Relaxed surfaces of ZnZrN2 (R-3m)

Miller indices refer to the conventional cell with roughly a = 3.2 Å, c = 15.2 Å. A slab's termination, or an adsorbate's site, needn't be the most stable one. Unless it was free, the lattice is the bulk crystal's, which may come from another functional.

A (10-14) slab (14 N, 7 Zn and 7 Zr atoms), relaxed in r2SCAN:
28
Lattice="3.2375 0 0 0 6.2368 0 0 0 28.5385" pbc="T T F"
N 0 2.817 7.516
Zn 1.619 1.398 7.648
Zr 1.619 4.301 7.596
N 0 5.811 7.587
N 1.619 4.503 9.693
Zr 0 6.063 9.707
N 1.619 1.293 9.836
Zn 0 2.96 9.816
Zr 1.619 1.432 12.024
N 0 6.156 11.988
N 0 2.959 12.057
Zn 1.619 4.597 12.064
N 1.619 1.61 14.23
Zn 0 0 14.269
Zr 0 3.118 14.269
N 1.619 4.627 14.309
Zn 1.619 1.64 16.475
N 0 3.278 16.481
Zr 1.619 4.805 16.515
N 0 0.08 16.551
Zn 0 3.277 18.722
N 1.619 4.944 18.702
Zr 0 0.173 18.831
N 1.619 1.734 18.846
Zr 1.619 1.936 20.943
Zn 1.619 4.839 20.89
N 0 0.426 20.951
N 0 3.42 21.023

A (10-17) slab (28 N, 14 Zn and 14 Zr atoms), relaxed in r2SCAN:
56
Lattice="6.475 0 0 -1.6187 8.2293 0 0 0 26.9062" pbc="T T F"
Zn 4.85 7.73 7.645
N -0.07 6.565 7.943
N 3.305 6.561 7.956
Zr 1.609 5.255 8.381
Zr 4.853 5.056 8.557
N 0.026 3.748 8.813
N 3.202 3.731 8.826
Zn 1.597 2.478 9.32
Zn 4.816 2.346 9.352
N -0.004 0.72 9.474
N 3.259 0.765 9.721
Zr 0.049 7.595 9.86
Zr 3.208 7.551 9.888
N 1.614 6.034 10.307
N 4.858 5.988 10.423
Zn 0.017 4.51 10.921
Zn 3.183 4.515 10.923
N 1.6 2.896 11.436
N 4.878 2.87 11.431
Zr 0.009 1.428 11.829
Zr 3.237 1.403 11.799
N -0.006 8.179 12.05
N 3.248 8.174 12.092
Zn 4.863 6.68 12.437
Zn 1.602 6.722 12.537
N 3.226 5.144 13.02
N 0.009 5.181 13.056
Zr 4.842 3.691 13.431
Zr 1.633 3.682 13.475
N -0.009 2.192 13.85
N 3.249 2.229 13.886
Zn 4.873 0.651 14.369
Zn 1.612 0.693 14.47
N 1.609 7.428 14.815
N 4.863 7.423 14.857
Zr -0.009 5.945 15.078
Zr 3.238 5.97 15.107
N 1.597 4.503 15.475
N 4.875 4.477 15.47
Zn -0.017 2.863 15.985
Zn 3.292 2.858 15.983
N 1.617 1.385 16.483
N 4.861 1.339 16.599
Zr 4.807 8.007 17.046
Zr 1.649 8.051 17.019
N 3.216 6.608 17.185
N 0.004 6.653 17.432
Zn 4.878 4.895 17.586
Zn 1.659 5.027 17.554
N -0.026 3.626 18.093
N 3.273 3.642 18.08
Zr 1.622 2.317 18.349
Zr 4.866 2.118 18.525
N 3.17 0.812 18.95
N 0.07 0.808 18.963
Zn 0.006 7.872 19.261

A (0001) slab (12 N, 6 Zn and 6 Zr atoms), relaxed in r2SCAN:
24
Lattice="3.2375 0 0 0 5.6075 0 0 0 29.9768" pbc="T T F"
Zn 0 0.156 7.937
N 1.619 4.812 8.674
N 0 1.836 8.892
Zr 0 3.66 9.764
Zr 1.619 0.981 10.176
N 1.619 2.906 11.092
N 0 0.01 11.249
Zn 1.619 4.605 12.413
Zn 0 1.869 12.562
N 1.619 0.948 13.815
N 0 3.724 13.787
Zr 0 0 14.988
Zr 1.619 2.804 14.988
N 0 1.884 16.19
N 1.619 4.659 16.162
Zn 0 3.739 17.414
Zn 1.619 1.003 17.564
N 0 5.597 18.728
N 1.619 2.701 18.885
Zr 1.619 4.626 19.801
Zr 0 1.947 20.213
N 0 3.772 21.085
N 1.619 0.795 21.303
Zn 0 5.451 22.04
